Relaxed structures: P63/mmc Ti2AlN(0001) on Cmcm ZrSi2(010)

5 cells of Ti2AlN(0001) on 3 of ZrSi2(010), with [1-100] along [101]; the film is strained by +4.8% and +0.8% in the plane and −1.4% along its normal. The learned potential PET-MAD placed the film on the substrate, for up to three pairs of terminations. DFT then relaxed up to 6 Å on each side of the interface, with the rest of the substrate held and the rest of the film rigid, and the same atoms of each slab alone.

The strained slab of P63/mmc Ti2AlN(0001) alone (10 Al, 10 N and 20 Ti atoms), relaxed in r2SCAN+rVV10:
40
Lattice="3.6636 3.682 0 -7.3272 3.682 0 0 0 25.6" pbc="T T F"
Ti -3.463 2.609 7.231
Ti -0.532 3.346 7.231
Ti 2.399 4.082 7.231
Ti -5.661 4.819 7.231
Ti -2.73 5.555 7.231
N -0.042 1.627 8.322
N -5.171 3.099 8.322
N -2.24 3.836 8.322
N 0.691 4.572 8.322
N -4.438 6.045 8.322
Ti -1.753 2.115 9.461
Ti 1.178 2.851 9.461
Ti -6.882 3.588 9.461
Ti -3.951 4.324 9.461
Ti -1.02 5.061 9.461
Al -3.442 2.626 11.681
Al -0.512 3.362 11.681
Al 2.419 4.098 11.681
Al -5.641 4.835 11.681
Al -2.71 5.571 11.681
Ti -1.742 2.126 13.865
Ti 1.189 2.862 13.865
Ti -6.871 3.599 13.865
Ti -3.94 4.335 13.865
Ti -1.009 5.072 13.865
N -0.033 1.635 14.989
N -5.162 3.107 14.989
N -2.232 3.844 14.989
N 0.699 4.58 14.989
N -4.43 6.053 14.989
Ti -3.453 2.614 16.133
Ti -0.522 3.351 16.133
Ti 2.409 4.087 16.133
Ti -5.651 4.823 16.133
Ti -2.72 5.56 16.133
Al -1.75 2.108 18.34
Al 1.181 2.845 18.34
Al -6.879 3.581 18.34
Al -3.948 4.318 18.34
Al -1.018 5.054 18.34

The interface (10 Al, 10 N, 24 Si, 20 Ti and 12 Zr atoms), relaxed in r2SCAN+rVV10:
76
Lattice="3.6636 3.682 0 -7.3272 3.682 0 0 0 40.32" pbc="T T F"
Si -0.919 1.839 7.066
Si -4.582 5.521 7.066
Si -0.919 5.521 7.066
Zr -6.414 3.681 7.655
Zr -2.751 3.681 7.655
Zr 0.913 3.681 7.655
Si -2.748 1.842 9.769
Si 0.916 1.842 9.769
Si -4.581 3.683 9.772
Si -0.918 3.683 9.772
Si 2.746 3.683 9.772
Si -2.748 5.524 9.769
Zr -0.916 1.841 11.92
Zr -4.58 5.523 11.92
Zr -0.916 5.523 11.92
Si -6.411 3.682 12.715
Si -2.748 3.682 12.715
Si 0.916 3.682 12.715
Si -4.58 3.682 14.256
Si -0.916 3.682 14.256
Si 2.748 3.682 14.256
Zr -2.748 1.841 15.051
Zr 0.916 1.841 15.051
Zr -2.748 5.523 15.051
Si -0.915 1.847 17.215
Si -6.413 3.686 17.208
Si -2.743 3.683 17.213
Si 0.911 3.68 17.209
Si -4.582 5.521 17.211
Si -0.918 5.521 17.215
Zr -4.565 3.67 19.328
Zr -0.913 3.68 19.343
Zr 2.725 3.7 19.337
Si -2.663 1.937 20.224
Si 0.919 1.731 20.252
Si -2.853 5.522 20.255
Ti -0.712 1.754 22.201
Ti 2.346 2.396 22.179
Ti -5.86 3.276 22.174
Ti -2.829 3.887 22.203
Ti 0.035 4.631 22.241
N 0.575 2.938 23.339
N 3.485 3.705 23.333
N -4.554 4.419 23.329
N -1.652 5.175 23.34
N -2.391 2.19 23.401
Ti 1.053 1.243 24.484
Ti -4.099 2.706 24.471
Ti -1.157 3.433 24.486
Ti 1.788 4.159 24.474
Ti -3.337 5.653 24.484
Al -0.641 1.746 26.687
Al 2.289 2.482 26.687
Al -5.771 3.218 26.687
Al -2.84 3.955 26.687
Al 0.091 4.691 26.687
Ti 1.059 1.246 28.87
Ti -4.07 2.719 28.87
Ti -1.139 3.455 28.87
Ti 1.792 4.191 28.87
Ti -3.337 5.664 28.87
N -2.361 2.227 29.995
N 0.57 2.964 29.995
N 3.501 3.7 29.995
N -4.56 4.436 29.995
N -1.629 5.173 29.995
Ti -0.652 1.734 31.139
Ti 2.279 2.471 31.139
Ti -5.781 3.207 31.139
Ti -2.85 3.943 31.139
Ti 0.081 4.68 31.139
Al 1.051 1.228 33.346
Al -4.078 2.701 33.346
Al -1.147 3.438 33.346
Al 1.784 4.174 33.346
Al -3.345 5.647 33.346

The interface (10 Al, 10 N, 24 Si, 20 Ti and 12 Zr atoms), relaxed in r2SCAN+rVV10:
76
Lattice="3.6636 3.682 0 -7.3272 3.682 0 0 0 40.32" pbc="T T F"
Si -2.753 1.836 7.027
Si 0.911 1.836 7.027
Si -4.578 3.683 7.029
Si -0.914 3.683 7.029
Si 2.75 3.683 7.029
Si -2.753 5.518 7.027
Zr -0.917 1.838 9.202
Zr -4.581 5.52 9.202
Zr -0.917 5.52 9.202
Si -6.413 3.68 9.944
Si -2.749 3.68 9.944
Si 0.915 3.68 9.944
Si -4.58 3.682 11.502
Si -0.916 3.682 11.502
Si 2.748 3.682 11.502
Zr -2.748 1.841 12.297
Zr 0.916 1.841 12.297
Zr -2.748 5.523 12.297
Si -0.916 1.841 14.435
Si -6.411 3.682 14.433
Si -2.748 3.682 14.433
Si 0.916 3.682 14.433
Si -4.58 5.523 14.435
Si -0.916 5.523 14.435
Zr -4.535 3.706 16.531
Zr -0.936 3.619 16.57
Zr 2.772 3.715 16.567
Si 1.02 1.843 17.434
Si -2.687 5.576 17.516
Si -2.979 1.807 17.669
Si -0.881 1.749 18.826
Zr 0.962 3.553 19.606
Zr -6.247 3.77 19.584
Zr -2.463 3.785 19.559
Si -0.663 5.672 20.128
Si -4.357 5.494 20.293
Ti -1.501 1.308 22.085
Ti -3.775 3.503 22.21
Ti -0.758 4.194 22.246
Ti 1.399 2.002 22.287
Ti -2.99 6.372 22.263
N -3.208 1.753 23.328
N -0.301 2.492 23.343
N 2.627 3.244 23.347
N -5.439 3.957 23.405
N -2.49 4.68 23.378
Ti 0.167 0.773 24.486
Ti -2.009 2.965 24.467
Ti 0.936 3.735 24.485
Ti -4.199 5.191 24.51
Ti -1.259 5.922 24.499
Al -1.495 1.284 26.702
Al 1.436 2.021 26.702
Al -3.693 3.494 26.702
Al -0.762 4.23 26.702
Al -2.961 6.439 26.702
Ti 0.206 0.785 28.885
Ti -1.993 2.994 28.885
Ti 0.938 3.731 28.885
Ti -4.191 5.203 28.885
Ti -1.26 5.94 28.885
N -3.215 1.766 30.009
N -0.284 2.503 30.009
N 2.647 3.239 30.009
N -5.413 3.975 30.009
N -2.482 4.712 30.009
Ti -1.505 1.273 31.154
Ti 1.426 2.01 31.154
Ti -3.704 3.482 31.154
Ti -0.773 4.219 31.154
Ti -2.971 6.428 31.154
Al 0.197 0.767 33.36
Al -2.001 2.977 33.36
Al 0.93 3.713 33.36
Al -4.199 5.186 33.36
Al -1.268 5.922 33.36
